Relaxed structures: Ge0.9375Sn0.0625/Si0.875Sn0.125 on Si0.5Ge0.5(110)

Each layer is strained to the substrate's lattice, and an alloy is one quasirandom cell.

A superlattice of the two layers (Ge60Si56Sn12), relaxed in r2SCAN:
128
Lattice="7.8362 0 0 0 11.082 0 0 0 32.1866" pbc="T T T"
Ge 0.027 0.053 1.014
Ge 3.918 0.085 1.037
Ge 1.987 4.03 1.032
Ge 5.857 4.067 1.029
Ge 3.906 5.502 0.983
Ge 1.995 9.685 1.042
Ge 0.018 5.399 1.11
Ge 5.875 9.791 1.166
Ge 0.04 6.86 3.04
Ge 3.893 6.859 3.033
Ge 5.883 8.217 2.998
Ge 0.048 1.401 3.074
Ge 3.884 1.389 3.087
Ge 5.863 2.74 3.081
Ge 1.987 2.82 3.12
Ge 1.971 8.337 3.091
Ge 7.831 5.496 5.045
Ge 0.086 0.081 5.13
Ge 3.852 0.099 5.128
Ge 5.864 4.109 5.11
Ge 3.928 5.569 5.132
Ge 1.983 9.699 5.136
Sn 5.874 9.654 5.134
Ge 1.977 4.141 5.155
Ge 0.016 1.382 7.201
Ge 3.91 1.387 7.205
Ge 1.961 2.805 7.213
Ge 5.882 2.789 7.189
Sn 0.013 6.873 7.213
Ge 3.901 6.892 7.213
Ge 2.04 8.406 7.199
Ge 5.79 8.336 7.319
Ge 0.007 0.022 9.254
Ge 3.915 0.044 9.269
Ge 1.977 4.099 9.268
Ge 5.859 4.11 9.265
Ge 0.017 5.455 9.34
Ge 3.899 5.534 9.251
Ge 1.977 9.7 9.262
Ge 5.863 9.711 9.285
Ge 5.876 8.259 11.223
Ge 0.013 1.39 11.299
Ge 3.905 1.38 11.3
Ge 1.978 2.782 11.291
Ge 5.858 2.768 11.307
Ge 0.016 6.884 11.283
Ge 3.904 6.883 11.292
Ge 1.964 8.331 11.297
Ge 1.973 4.116 13.329
Ge 7.832 5.488 13.262
Ge 1.979 9.712 13.328
Ge 0.084 0.102 13.374
Ge 3.84 0.126 13.364
Ge 5.857 4.108 13.352
Ge 3.915 5.564 13.368
Sn 5.865 9.679 13.367
Ge 5.874 2.789 15.433
Ge 1.954 2.858 15.434
Sn 0.029 6.861 15.433
Ge 2.038 8.438 15.402
Ge 0.025 1.385 15.457
Ge 3.885 1.388 15.459
Ge 3.878 6.874 15.46
Ge 5.787 8.312 15.529
Si 1.966 4.171 17.435
Si 5.855 4.157 17.419
Si 1.966 9.728 17.411
Si 5.857 9.729 17.411
Si 7.818 11.049 17.419
Si 3.923 11.064 17.431
Si 7.821 5.437 17.523
Si 3.918 5.515 17.451
Si 1.965 2.628 19.176
Si 1.952 8.207 19.223
Si 3.943 1.403 19.298
Si 7.792 1.405 19.306
Si 5.847 2.788 19.329
Si 3.954 6.946 19.343
Si 7.78 6.944 19.317
Si 5.865 8.37 19.317
Sn 1.969 4.079 21.249
Si 7.724 5.512 21.167
Si 5.859 9.859 21.161
Si 7.747 0.143 21.302
Si 4.001 0.171 21.284
Si 5.841 4.137 21.302
Si 3.998 5.612 21.31
Sn 1.974 9.719 21.288
Si 3.949 1.395 23.33
Si 7.797 1.391 23.329
Si 5.873 2.803 23.313
Sn 0.069 6.819 23.314
Si 3.86 6.827 23.331
Sn 5.775 8.458 23.27
Si 1.953 2.683 23.398
Si 2.083 8.309 23.405
Si 0.001 0.004 25.276
Si 3.927 0.025 25.294
Si 1.973 4.102 25.293
Si 5.856 4.123 25.279
Si 3.923 5.489 25.282
Si 1.984 9.71 25.286
Si 7.826 5.391 25.39
Si 5.869 9.816 25.379
Si 1.974 2.662 27.115
Si 1.959 8.214 27.121
Si 3.928 1.412 27.184
Si 7.822 1.415 27.184
Si 5.852 2.771 27.203
Si 3.949 6.928 27.186
Si 7.8 6.922 27.176
Si 5.874 8.342 27.189
Si 7.722 5.52 29.05
Si 5.868 9.838 29.032
Si 4.012 0.146 29.147
Si 7.751 0.124 29.161
Sn 1.973 4.107 29.183
Si 5.848 4.139 29.165
Si 4.013 5.619 29.172
Sn 1.979 9.707 29.202
Si 3.971 1.393 31.174
Si 7.791 1.39 31.173
Si 5.881 2.797 31.166
Sn 0.051 6.838 31.191
Si 3.884 6.847 31.182
Sn 5.778 8.491 31.169
Si 1.961 2.629 31.274
Si 2.086 8.276 31.304
